Relaxed structures from a DFT study of one added water molecule (whole or as two hydroxyls) in amorphous In-Ga-Zn oxide (In:Ga:Zn = 1:4:1)

They can include metastable forms and reference structures, such as a clean host or a free molecule. Learned potentials proposed many of the starting structures, and made any amorphous part.

A periodic cell (Ga48H2In12O103Zn12), relaxed in r2SCAN:
177
Lattice="13.0809 0 0 0 13.0809 0 0 0 13.0809" pbc="T T T"
O 5.455 1.453 0.045
Zn 3.675 0.465 0.141
O 4.413 8.419 0.136
Ga 1.181 10.976 0.264
O 9.334 1.85 0.462
O 12.779 1.865 0.732
O 9.244 8.297 0.695
O 2.071 12.547 0.685
O 1.595 7.015 0.799
O 3.385 3.719 1.094
Ga 4.964 4.668 1.1
O 7.907 12.898 1.21
O 9.366 5.067 1.342
O 4.644 11.258 1.252
Ga 11.186 12.047 1.313
Zn 6.565 11.447 1.391
O 6.519 3.847 1.473
O 12.557 5.686 1.503
O 11.805 8.669 1.492
In 6.774 1.711 1.59
O 12.85 11.44 1.572
O 1.854 9.868 1.662
Ga 4.949 7.924 1.785
O 6.755 8.236 1.851
O 9.917 10.88 1.95
Ga 10.125 9.092 2.122
Ga 9.945 1.931 2.214
Ga 10.996 5.023 2.232
O 4.626 6.142 2.217
Ga 0.712 6.874 2.385
Ga 3.433 10.476 2.393
Ga 1.797 12.96 2.449
O 3.194 1.172 2.475
Ga 12.898 2.288 2.474
O 10.726 0.29 2.605
O 11.239 3.185 2.598
Zn 7.91 4.46 2.624
Ga 2.884 2.955 2.667
Zn 0.108 9.816 2.726
Zn 8.839 12.134 2.92
O 8.368 2.458 2.967
O 1.15 3.323 3.165
O 4.246 8.984 3.174
O 0.326 0.632 3.273
O 5.97 0.87 3.296
O 7.149 10.801 3.292
Ga 7.377 8.958 3.387
O 3.015 11.921 3.507
O 1.887 6.043 3.594
O 9.18 8.62 3.618
Ga 3.68 5.658 3.748
O 0.214 8.075 3.676
Ga 4.351 0.204 3.811
O 10.752 5.75 3.913
O 3.851 3.826 3.996
O 7.801 5.66 4.081
Ga 12.141 12.646 4.185
Zn 9.247 6.896 4.445
O 0.044 11.04 4.39
Zn 7.435 1.677 4.592
O 8.218 12.884 4.643
Zn 0.855 4.536 4.657
O 10.486 11.693 4.661
O 6.604 8.591 5.035
Ga 6.994 11.53 5.016
O 6.424 3.275 5.106
O 4.462 6.499 5.164
Ga 1.043 7.551 5.236
In 4.488 8.633 5.25
H 10.677 10.948 5.248
O 3.872 1.251 5.293
O 12.285 3.612 5.292
O 5.312 12.142 5.295
O 11.592 0.745 5.514
Ga 10.93 4.789 5.479
Ga 4.681 2.912 5.615
Ga 7.468 4.703 5.581
Ga 9.785 0.221 5.709
H 2.227 1.318 5.842
O 2.498 8.596 5.75
O 8.868 1.788 6.047
O 1.024 5.894 6.029
Ga 0.322 10.416 6.086
O 9.24 4.428 6.269
O 8.98 7.453 6.361
O 7.831 10.591 6.442
O 1.56 1.383 6.559
O 0.191 8.613 6.645
Ga 7.634 8.72 6.584
Ga 4.876 0.19 6.716
In 12.616 2.177 6.789
O 3.764 4.091 6.778
Ga 4.624 5.721 6.824
O 11.526 6.004 6.757
O 6.471 5.454 6.949
O 1.591 11.37 7.001
O 4.709 9.734 7.052
O 11.865 10.692 7.137
O 5.322 1.887 7.273
Ga 9.286 2.904 7.424
O 9.781 12.618 7.454
Ga 3.281 10.774 7.589
Ga 0.148 5.582 7.672
Ga 10.196 6.853 7.657
Zn 2.116 8.215 7.667
O 3.663 12.535 7.833
O 0.558 3.79 7.884
Ga 8.223 11.728 7.904
O 6.806 12.878 7.947
Ga 1.719 0.018 7.976
Ga 11.507 12.185 8.028
O 12.763 0.467 8.133
O 4.056 6.905 8.078
O 10.924 2.583 8.194
O 6.956 8.169 8.212
In 2.528 3.3 8.282
Zn 12.159 9.108 8.253
Ga 6.644 1.56 8.501
O 7.895 2.92 8.607
In 7.414 6.176 8.639
O 1.536 6.652 8.653
O 10.409 8.392 8.664
O 9.406 5.721 8.904
In 4.997 8.717 8.978
O 2.793 9.598 8.974
O 2.301 1.47 9.087
O 12.27 6.159 9.249
O 8.603 10.69 9.349
In 11.389 1.299 9.819
Ga 3.149 6.279 9.756
O 0.255 9.055 9.788
O 1.595 12.189 9.816
O 11.204 12.225 9.847
O 3.182 4.428 9.934
Ga 9.42 9.118 10.019
O 6.472 5.25 10.147
Ga 0.444 7.243 10.197
O 6.099 1.867 10.258
Zn 7.183 3.482 10.438
O 5.356 10.183 10.36
Ga 1.494 10.394 10.37
In 10.85 5.4 10.483
O 4.565 7.311 10.561
Ga 1.736 0.774 10.686
In 7.225 10.732 10.932
O 9.676 1.368 11.031
O 0.026 1.55 10.951
O 7.999 8.701 11.096
O 1.975 6.806 11.207
O 10.7 9.617 11.28
Ga 11.479 11.287 11.372
Ga 5.862 0.579 11.547
Ga 5.702 6.238 11.49
O 7.515 12.73 11.514
O 11.367 3.689 11.656
O 4.496 12.466 11.704
O 8.481 4.095 11.765
O 9.85 6.537 11.832
O 12.485 6.828 11.796
O 0.123 10.983 11.821
O 2.646 1.689 11.982
In 3.086 3.701 11.966
O 2.427 9.994 11.976
Ga 9.774 2.857 12.078
Ga 12.97 2.787 12.305
O 1.037 4.228 12.293
In 4.518 10.435 12.317
O 4.685 5.022 12.395
Ga 8.947 0.188 12.571
Zn 2.647 8.043 12.58
O 7.028 6.652 12.748
In 11.054 8.079 12.681
O 10.556 12.294 12.674
Ga 8.603 5.641 12.822
Ga 0.558 5.882 12.886
O 6.793 10.191 12.948
Ga 7.568 8.489 13.05

A periodic cell (Ga48H2In12O103Zn12), relaxed in HSE06:
177
Lattice="13.0809 0 0 0 13.0809 0 0 0 13.0809" pbc="T T T"
Zn 3.664 0.447 0.066
O 5.457 1.422 0.051
O 4.39 8.423 0.148
Ga 1.181 11.016 0.259
O 9.352 1.844 0.444
O 12.778 1.901 0.696
O 9.239 8.304 0.685
O 2.073 12.58 0.701
O 1.579 7.008 0.808
O 3.377 3.713 1.114
Ga 4.952 4.667 1.121
O 4.645 11.239 1.231
O 7.894 12.909 1.206
Ga 11.173 12.038 1.316
O 9.361 5.075 1.359
Zn 6.565 11.436 1.377
O 6.488 3.827 1.503
O 12.547 5.683 1.522
O 11.78 8.663 1.495
O 12.83 11.418 1.537
In 6.742 1.7 1.608
O 1.858 9.898 1.647
Ga 4.939 7.926 1.788
O 6.741 8.236 1.848
O 9.906 10.876 1.954
Ga 10.107 9.092 2.118
Ga 9.936 1.926 2.198
O 4.615 6.144 2.23
Ga 10.988 5.014 2.25
Ga 12.893 2.283 2.441
Ga 0.721 6.852 2.401
Ga 3.441 10.483 2.383
O 3.192 1.194 2.546
Ga 1.829 12.98 2.469
O 10.71 0.289 2.586
O 11.234 3.174 2.584
Zn 7.901 4.448 2.627
Ga 2.872 2.97 2.698
Zn 0.114 9.815 2.708
O 8.36 2.444 2.948
Zn 8.829 12.145 2.906
O 0.308 0.619 3.223
O 1.129 3.313 3.162
O 4.239 8.989 3.175
O 5.965 0.876 3.319
O 7.137 10.798 3.293
Ga 7.36 8.958 3.383
O 3.041 11.925 3.503
O 1.888 6.014 3.596
O 9.158 8.606 3.601
O 0.237 8.073 3.668
Ga 3.68 5.658 3.767
Ga 4.349 0.222 3.853
O 10.748 5.734 3.933
O 3.838 3.833 4.028
O 7.805 5.639 4.096
Ga 12.16 12.652 4.195
Zn 9.241 6.892 4.443
O 0.054 11.047 4.387
Zn 7.443 1.68 4.592
O 8.226 12.871 4.641
Zn 0.835 4.527 4.662
O 10.507 11.695 4.656
O 6.588 8.591 5.029
Ga 6.992 11.533 5.011
O 6.423 3.275 5.133
O 4.458 6.501 5.18
Ga 1.028 7.56 5.245
In 4.476 8.628 5.245
H 10.698 10.956 5.243
O 3.871 1.262 5.34
O 12.272 3.613 5.318
O 5.325 12.164 5.314
O 11.584 0.751 5.5
Ga 10.926 4.79 5.505
Ga 7.47 4.699 5.599
Ga 9.789 0.212 5.697
Ga 4.69 2.912 5.652
H 2.216 1.274 5.831
O 2.498 8.573 5.756
O 8.872 1.775 6.043
O 0.99 5.904 6.022
Ga 0.321 10.418 6.078
O 9.238 4.416 6.285
O 1.447 1.193 6.428
O 8.978 7.471 6.36
O 7.811 10.586 6.441
O 0.185 8.622 6.633
Ga 7.614 8.718 6.576
Ga 4.889 0.191 6.745
In 12.625 2.159 6.781
O 3.786 4.094 6.82
Ga 4.632 5.73 6.838
O 11.511 6.001 6.789
O 6.477 5.46 6.963
O 4.7 9.713 7.048
O 1.599 11.327 7.01
O 11.874 10.701 7.134
O 5.348 1.881 7.294
Ga 9.294 2.882 7.418
O 9.774 12.597 7.436
Ga 3.29 10.764 7.595
Ga 0.148 5.58 7.677
Ga 10.179 6.874 7.657
Zn 2.12 8.214 7.674
O 0.593 3.788 7.843
O 3.657 12.523 7.822
Ga 8.218 11.718 7.897
Ga 1.708 13.076 7.926
Ga 11.493 12.184 8.026
O 6.809 12.869 7.965
O 12.74 0.463 8.134
O 4.056 6.904 8.093
O 10.934 2.57 8.18
O 6.943 8.159 8.203
Zn 12.17 9.119 8.248
In 2.542 3.368 8.338
Ga 6.662 1.546 8.519
O 7.922 2.891 8.616
In 7.403 6.186 8.652
O 1.536 6.648 8.653
O 10.425 8.397 8.672
O 9.393 5.762 8.919
O 2.28 1.492 8.99
In 4.999 8.714 8.979
O 2.808 9.598 8.982
O 12.295 6.133 9.277
O 8.598 10.69 9.346
In 11.393 1.296 9.801
Ga 3.153 6.308 9.776
O 0.273 9.066 9.78
O 1.604 12.212 9.788
O 11.201 12.228 9.845
O 3.179 4.459 9.979
Ga 9.444 9.141 10.02
O 6.485 5.242 10.151
Ga 0.45 7.255 10.202
O 6.129 1.853 10.273
Zn 7.204 3.479 10.434
O 5.375 10.158 10.367
Ga 1.501 10.417 10.366
In 10.842 5.419 10.476
Ga 1.734 0.818 10.607
O 4.6 7.299 10.557
O 0.036 1.6 10.903
In 7.231 10.723 10.931
O 9.704 1.369 11.025
O 8.031 8.715 11.097
O 1.986 6.856 11.197
O 10.726 9.624 11.282
Ga 11.489 11.3 11.372
Ga 5.707 6.213 11.497
O 7.535 12.713 11.519
Ga 5.888 0.565 11.555
O 11.359 3.711 11.637
O 4.532 12.443 11.685
O 8.488 4.09 11.781
O 12.497 6.862 11.809
O 0.141 11.026 11.801
O 2.675 1.704 11.9
O 9.876 6.525 11.856
In 3.074 3.717 12.001
O 2.429 10.025 11.973
Ga 9.785 2.856 12.067
Ga 12.96 2.815 12.271
O 1.032 4.252 12.299
In 4.523 10.418 12.308
O 4.686 5.013 12.417
Ga 8.957 0.189 12.571
Zn 2.613 8.075 12.608
O 7.044 6.649 12.733
In 11.05 8.091 12.685
O 10.55 12.282 12.676
Ga 8.616 5.638 12.829
Ga 0.523 5.889 12.912
O 6.79 10.177 12.935
Ga 7.57 8.484 13.04

A periodic cell (Ga48In12O102Zn12), relaxed in r2SCAN:
174
Lattice="13.0809 0 0 0 13.0809 0 0 0 13.0809" pbc="T T T"
Zn 3.709 0.513 0.135
O 5.519 1.442 0.063
O 4.437 8.406 0.115
Ga 1.221 10.999 0.278
O 9.38 1.829 0.499
O 12.721 1.895 0.683
O 9.251 8.463 0.698
O 2.127 12.563 0.695
O 1.62 7.042 0.792
O 3.416 3.691 1.055
Ga 4.979 4.653 1.072
O 7.947 12.861 1.181
O 4.648 11.242 1.258
Ga 11.233 12.032 1.345
O 9.373 5.092 1.365
Zn 6.549 11.441 1.383
O 6.547 3.851 1.482
O 12.574 5.718 1.496
O 11.809 8.7 1.491
In 6.854 1.727 1.575
O 12.912 11.49 1.591
O 1.864 9.887 1.686
Ga 4.955 7.914 1.773
O 6.759 8.244 1.85
Ga 10.022 1.95 2.239
Ga 11.019 5.06 2.233
O 4.635 6.132 2.192
Ga 10.152 9.106 2.179
O 10.127 10.917 2.304
Ga 12.977 2.377 2.387
Ga 0.742 6.886 2.38
Ga 3.451 10.466 2.413
O 3.338 1.187 2.459
Ga 1.93 13.006 2.455
O 11.294 3.22 2.602
Zn 7.925 4.478 2.644
O 10.853 0.307 2.656
Ga 2.946 2.964 2.655
Zn 0.083 9.835 2.715
Zn 8.774 12.154 2.829
O 8.433 2.448 2.992
O 1.206 3.401 3.101
O 0.467 0.747 3.237
O 4.262 8.969 3.171
O 6.15 0.774 3.286
O 7.187 10.803 3.284
Ga 7.382 8.946 3.391
O 3.09 11.933 3.526
O 1.907 6.081 3.614
O 9.176 8.588 3.632
Ga 3.699 5.676 3.742
O 0.224 8.102 3.655
Ga 4.476 0.193 3.815
O 10.769 5.748 3.928
O 3.878 3.849 3.979
Ga 12.232 12.812 4.029
O 7.802 5.687 4.085
O 12.814 11.091 4.375
Zn 9.269 6.887 4.491
Zn 7.425 1.69 4.581
Zn 0.882 4.519 4.669
O 8.51 12.704 4.673
O 6.617 8.638 5.049
Ga 7.097 11.494 5.038
O 6.419 3.304 5.077
O 4.512 6.504 5.15
Ga 1.032 7.567 5.224
O 4.025 1.249 5.25
O 12.289 3.567 5.298
In 4.497 8.63 5.254
O 5.441 12.159 5.303
O 11.508 0.572 5.474
Ga 10.953 4.773 5.485
Ga 4.678 2.933 5.619
Ga 7.451 4.727 5.579
O 2.505 8.57 5.739
Ga 9.739 0.365 5.856
O 0.984 5.903 6.023
O 8.695 1.811 6.123
Ga 0.18 10.5 6.077
O 9.238 4.425 6.244
O 8.953 7.418 6.399
O 7.863 10.58 6.499
O 0.167 8.671 6.598
Ga 7.641 8.719 6.611
Ga 4.891 0.229 6.689
O 1.595 1.644 6.717
O 3.753 4.117 6.749
Ga 4.621 5.727 6.822
O 11.509 6.006 6.753
In 12.674 2.214 6.857
O 1.535 11.444 6.898
O 6.472 5.455 6.967
O 4.666 9.764 7.03
O 11.803 10.688 7.21
O 5.333 1.916 7.298
Ga 9.231 2.977 7.463
Ga 3.204 10.802 7.508
O 9.767 12.649 7.517
Zn 2.091 8.25 7.642
Ga 0.127 5.634 7.69
Ga 10.2 6.848 7.688
O 3.649 12.544 7.755
Ga 1.783 0.159 7.892
O 0.463 3.874 8.031
Ga 8.214 11.736 7.95
O 6.813 12.895 8.005
O 10.873 2.554 8.146
O 4.034 6.916 8.061
Ga 11.489 12.177 8.097
O 12.699 0.48 8.153
In 2.443 3.212 8.153
O 6.916 8.185 8.221
Zn 12.152 9.091 8.259
Ga 6.631 1.583 8.532
In 7.414 6.204 8.646
O 7.872 2.961 8.663
O 1.508 6.711 8.656
O 10.374 8.411 8.655
O 9.403 5.707 8.925
O 2.76 9.642 8.932
In 4.938 8.743 8.955
O 2.452 1.456 9.17
O 12.208 6.29 9.227
O 8.617 10.701 9.384
Ga 3.117 6.249 9.719
In 11.393 1.318 9.807
O 0.243 9.097 9.805
O 1.58 12.2 9.794
O 3.14 4.407 9.859
O 11.176 12.238 9.911
Ga 9.425 9.124 10.037
O 6.493 5.307 10.181
Ga 0.428 7.291 10.202
O 6.093 1.89 10.292
O 5.342 10.172 10.364
Ga 1.497 10.43 10.359
Zn 7.141 3.522 10.477
In 10.867 5.452 10.511
O 4.503 7.32 10.549
Ga 1.754 0.76 10.687
O 0.042 1.574 10.915
In 7.21 10.727 10.928
O 9.712 1.359 11.076
O 7.999 8.699 11.106
O 1.939 6.78 11.215
O 10.728 9.595 11.28
Ga 11.496 11.266 11.396
Ga 5.672 6.29 11.495
O 7.541 12.726 11.508
Ga 5.895 0.577 11.552
O 11.36 3.704 11.625
O 4.522 12.477 11.718
O 8.447 4.055 11.834
O 12.465 6.826 11.796
In 3.096 3.694 11.887
O 9.828 6.536 11.886
O 0.14 11.009 11.855
O 2.613 1.694 12.026
O 2.434 9.999 11.969
Ga 9.789 2.862 12.108
Ga 12.987 2.81 12.256
O 1.055 4.239 12.293
In 4.516 10.443 12.317
O 4.7 5.011 12.366
Ga 8.986 0.178 12.546
Zn 2.676 8.04 12.538
In 11.045 8.079 12.707
O 10.525 12.194 12.742
Ga 8.568 5.619 12.84
Ga 0.61 5.914 12.849
O 7.015 6.667 12.766
O 6.783 10.2 12.943
Ga 7.566 8.501 13.054

A periodic cell (Ga48H2In12O103Zn12), relaxed in r2SCAN:
177
Lattice="13.0809 0 0 0 13.0809 0 0 0 13.0809" pbc="T T T"
O 4.358 8.433 0.139
Ga 1.209 10.993 0.25
O 9.148 1.894 0.453
O 2.086 12.609 0.576
O 12.757 1.832 0.727
O 9.275 8.597 0.655
O 1.397 7.154 0.787
O 3.317 3.764 1.075
Ga 4.888 4.727 1.114
O 4.62 11.3 1.202
O 7.875 12.84 1.168
O 9.276 5.103 1.351
Zn 6.52 11.431 1.375
In 6.751 1.754 1.548
O 6.442 3.892 1.457
O 12.454 5.722 1.512
O 11.826 8.43 1.479
Ga 11.286 12.139 1.508
O 12.948 11.483 1.597
O 1.879 9.924 1.7
Ga 4.927 7.956 1.78
O 6.745 8.218 1.826
Ga 9.846 2 2.185
Ga 10.912 5.041 2.224
O 4.512 6.198 2.216
Ga 10.215 9.073 2.173
Ga 0.282 7.288 2.251
Ga 1.851 13.065 2.321
O 3.229 1.264 2.432
Ga 3.47 10.533 2.389
O 10.517 0.366 2.55
Ga 12.838 2.319 2.461
O 11.181 3.211 2.544
O 10.289 10.87 2.482
Zn 7.809 4.507 2.628
Ga 2.821 3.022 2.667
Zn 8.814 12.185 2.782
O 8.29 2.526 2.965
Zn 0.338 10.156 2.982
O 1.071 3.425 3.095
O 0.401 0.697 3.223
O 6.017 0.835 3.245
O 4.285 9.056 3.173
O 7.181 10.78 3.248
Ga 7.378 8.931 3.368
O 3 12.004 3.448
O 1.713 6.33 3.572
O 9.167 8.53 3.571
Ga 3.48 5.783 3.725
Ga 4.36 0.269 3.77
O 0.094 8.355 3.754
O 10.724 5.733 3.925
O 3.726 3.948 3.992
O 7.741 5.677 4.097
H 10.555 10.99 4.259
Zn 9.219 6.863 4.485
Zn 7.444 1.648 4.577
Zn 0.756 4.572 4.61
O 0.133 11.205 4.65
O 8.302 12.827 4.578
Ga 0.069 13.052 4.91
O 6.587 8.582 5.014
Ga 7.009 11.529 4.972
O 6.385 3.248 5.089
O 4.355 6.568 5.138
Ga 1.094 7.511 5.105
O 3.901 1.298 5.244
In 4.458 8.693 5.248
O 10.264 11.212 5.169
O 5.331 12.172 5.245
O 12.237 3.548 5.294
O 11.554 0.677 5.512
Ga 10.887 4.733 5.473
Ga 4.632 2.954 5.595
Ga 7.422 4.677 5.57
Ga 9.81 0.142 5.682
O 2.437 8.662 5.723
H 10.856 10.801 5.838
O 8.861 1.716 6.035
O 0.995 5.881 5.993
O 1.102 0.84 6.181
O 9.189 4.384 6.248
Ga 0.339 10.259 6.208
O 8.959 7.441 6.375
O 7.728 10.587 6.453
Ga 4.806 0.233 6.642
Ga 7.607 8.717 6.572
O 0.17 8.485 6.716
O 3.742 4.137 6.761
Ga 4.589 5.771 6.776
O 11.486 5.943 6.752
In 12.56 2.163 6.876
O 6.427 5.466 6.917
O 4.697 9.741 7.062
O 11.846 10.619 7.231
O 1.551 11.217 7.153
O 5.235 1.912 7.297
Ga 9.249 2.857 7.403
O 9.743 12.592 7.471
Ga 0.132 5.575 7.637
Ga 10.176 6.817 7.659
Zn 2.092 8.189 7.656
Ga 3.295 10.768 7.679
O 3.592 12.555 7.742
O 0.587 3.775 7.826
Ga 1.615 13.035 7.814
Ga 8.163 11.726 7.889
O 6.763 12.885 7.939
O 4.031 6.925 8.062
Ga 11.408 12.096 8.141
O 12.611 0.42 8.228
O 10.874 2.608 8.231
O 6.947 8.147 8.202
In 2.566 3.375 8.302
Zn 12.149 9.01 8.33
Ga 6.589 1.558 8.472
O 7.848 2.916 8.57
In 7.396 6.152 8.611
O 1.534 6.605 8.654
O 10.38 8.342 8.683
O 2.11 1.484 8.833
O 9.382 5.693 8.911
In 5.006 8.703 8.967
O 2.801 9.552 9.017
O 12.258 6.135 9.227
O 8.569 10.665 9.317
In 11.363 1.264 9.831
Ga 3.149 6.306 9.76
O 0.264 9.01 9.836
O 1.592 12.188 9.781
O 3.197 4.45 9.949
Ga 9.396 9.116 10.008
O 11.104 12.179 9.954
O 6.441 5.263 10.136
O 6.081 1.865 10.238
Ga 0.447 7.186 10.21
O 5.35 10.188 10.324
Zn 7.128 3.489 10.396
Ga 1.473 10.396 10.371
Ga 1.706 0.816 10.527
In 10.837 5.404 10.494
O 4.565 7.328 10.554
O 0.024 1.596 10.919
In 7.211 10.735 10.916
O 9.725 1.307 11.108
O 7.985 8.705 11.099
O 1.983 6.794 11.217
O 10.71 9.58 11.253
Ga 5.912 0.568 11.518
Ga 5.687 6.253 11.488
Ga 11.439 11.261 11.478
O 7.558 12.722 11.491
O 4.553 12.445 11.641
O 11.315 3.692 11.697
O 8.435 4.08 11.721
O 2.712 1.712 11.77
O 12.435 6.741 11.767
O 0.105 10.977 11.841
O 9.791 6.519 11.854
In 3.049 3.737 11.974
O 2.411 10.015 11.986
Ga 9.717 2.845 12.072
Ga 12.921 2.782 12.306
O 0.993 4.225 12.339
In 4.509 10.421 12.281
O 4.646 5.066 12.401
Ga 8.961 0.146 12.614
Zn 2.584 8.05 12.605
In 11.013 8.039 12.639
O 7.013 6.672 12.743
Ga 8.532 5.595 12.801
O 6.74 10.185 12.924
O 10.516 12.168 12.863
Ga 0.478 5.857 12.965
Ga 7.568 8.51 13.046
Zn 3.678 0.482 13.059
O 5.461 1.456 13.078

A periodic cell (Ga48H2In12O103Zn12), relaxed in HSE06:
177
Lattice="13.0809 0 0 0 13.0809 0 0 0 13.0809" pbc="T T T"
O 5.47 1.425 0.002
O 4.335 8.437 0.15
Ga 1.206 11.024 0.252
O 9.183 1.879 0.431
O 9.263 8.595 0.647
O 2.084 12.633 0.601
O 12.746 1.868 0.699
O 1.368 7.16 0.798
O 3.304 3.759 1.082
Ga 4.871 4.721 1.124
O 4.627 11.285 1.186
O 7.872 12.847 1.162
O 9.27 5.1 1.362
Zn 6.527 11.421 1.358
O 6.409 3.872 1.485
O 12.438 5.713 1.521
O 11.788 8.4 1.483
Ga 11.265 12.113 1.497
In 6.728 1.744 1.56
O 12.91 11.435 1.563
O 1.889 9.96 1.7
Ga 4.914 7.953 1.782
O 6.729 8.215 1.823
Ga 9.85 1.987 2.165
Ga 10.902 5.023 2.239
O 4.5 6.196 2.221
Ga 0.241 7.29 2.246
Ga 10.19 9.065 2.169
Ga 1.904 0.008 2.346
Ga 12.845 2.314 2.435
Ga 3.487 10.538 2.385
O 10.517 0.354 2.528
O 3.251 1.288 2.485
O 11.182 3.195 2.542
O 10.268 10.857 2.479
Zn 7.8 4.491 2.63
Ga 2.82 3.037 2.688
Zn 8.807 12.19 2.777
O 8.29 2.507 2.938
Zn 0.352 10.166 2.979
O 1.064 3.411 3.101
O 0.41 0.686 3.198
O 4.285 9.058 3.175
O 7.173 10.776 3.249
O 6.029 0.834 3.259
Ga 7.358 8.929 3.364
O 3.042 12.011 3.447
O 1.715 6.315 3.591
O 9.141 8.515 3.556
Ga 3.482 5.784 3.741
O 0.103 8.353 3.743
Ga 4.381 0.279 3.805
O 10.714 5.716 3.938
O 3.719 3.956 4.015
O 7.744 5.655 4.109
H 10.54 10.973 4.251
Zn 9.209 6.859 4.486
Zn 7.457 1.653 4.572
Zn 0.744 4.575 4.612
O 0.155 11.217 4.644
O 8.315 12.815 4.58
Ga 0.067 13.062 4.892
O 6.574 8.589 5.013
Ga 7.02 11.526 4.97
O 6.389 3.249 5.106
Ga 1.097 7.509 5.096
O 4.358 6.566 5.154
In 4.451 8.685 5.247
O 10.277 11.201 5.163
O 3.918 1.298 5.276
O 12.229 3.559 5.319
O 5.357 12.185 5.263
O 11.557 0.674 5.503
Ga 10.882 4.74 5.497
Ga 4.647 2.948 5.63
Ga 7.421 4.676 5.588
Ga 9.816 0.137 5.678
O 2.442 8.648 5.714
H 10.876 10.799 5.824
O 8.869 1.707 6.029
O 0.966 5.895 5.999
O 1.092 0.845 6.17
Ga 0.354 10.275 6.2
O 9.187 4.373 6.262
O 8.948 7.452 6.378
O 7.727 10.582 6.454
Ga 7.589 8.716 6.57
Ga 4.832 0.23 6.664
O 0.182 8.507 6.706
O 3.759 4.129 6.795
Ga 4.591 5.771 6.79
O 11.467 5.952 6.773
In 12.562 2.162 6.872
O 6.428 5.464 6.934
O 4.682 9.724 7.061
O 1.573 11.23 7.131
O 11.866 10.637 7.218
O 5.275 1.902 7.305
Ga 9.253 2.838 7.399
O 9.749 12.578 7.46
Ga 0.12 5.586 7.645
Ga 10.161 6.841 7.663
Zn 2.091 8.188 7.651
Ga 3.301 10.772 7.68
O 3.604 12.553 7.743
O 0.577 3.787 7.825
Ga 1.636 13.045 7.793
Ga 8.172 11.717 7.886
O 6.776 12.873 7.956
O 4.017 6.921 8.069
Ga 11.418 12.106 8.128
O 12.613 0.428 8.219
O 10.878 2.586 8.217
O 6.921 8.139 8.193
In 2.541 3.404 8.314
Zn 12.161 9.025 8.314
Ga 6.609 1.541 8.491
O 7.874 2.886 8.583
In 7.385 6.164 8.622
O 1.523 6.614 8.661
O 10.389 8.365 8.679
O 2.117 1.5 8.805
O 9.369 5.736 8.928
In 4.989 8.695 8.967
O 2.801 9.562 9.014
O 12.258 6.145 9.241
O 8.565 10.669 9.323
In 11.367 1.26 9.818
Ga 3.134 6.315 9.771
O 0.268 9.029 9.832
O 1.601 12.206 9.765
O 11.122 12.179 9.94
O 3.168 4.46 9.964
Ga 9.418 9.14 10.011
O 6.452 5.255 10.137
Ga 0.443 7.208 10.215
O 6.106 1.846 10.251
O 5.357 10.153 10.337
Zn 7.141 3.482 10.392
Ga 1.475 10.417 10.371
Ga 1.698 0.838 10.493
In 10.835 5.424 10.49
O 4.575 7.305 10.545
O 0.024 1.624 10.89
In 7.207 10.719 10.913
O 9.738 1.302 11.091
O 8.014 8.715 11.097
O 1.976 6.825 11.217
O 10.729 9.583 11.262
Ga 5.931 0.55 11.524
Ga 5.682 6.226 11.487
Ga 11.452 11.269 11.47
O 7.567 12.697 11.497
O 4.574 12.427 11.629
O 2.711 1.723 11.739
O 11.306 3.702 11.662
O 8.43 4.065 11.743
O 12.431 6.762 11.775
O 0.122 11.019 11.825
O 9.802 6.5 11.873
In 3.034 3.74 11.983
O 2.408 10.038 11.987
Ga 9.724 2.838 12.051
Ga 12.913 2.805 12.277
O 0.987 4.242 12.339
In 4.507 10.409 12.278
O 4.644 5.047 12.408
Ga 8.967 0.142 12.608
In 10.996 8.039 12.641
Zn 2.554 8.072 12.625
O 7.02 6.666 12.725
Ga 8.536 5.584 12.807
O 10.511 12.157 12.85
O 6.734 10.168 12.911
Zn 3.67 0.469 13.006
Ga 0.458 5.866 12.972
Ga 7.564 8.501 13.035
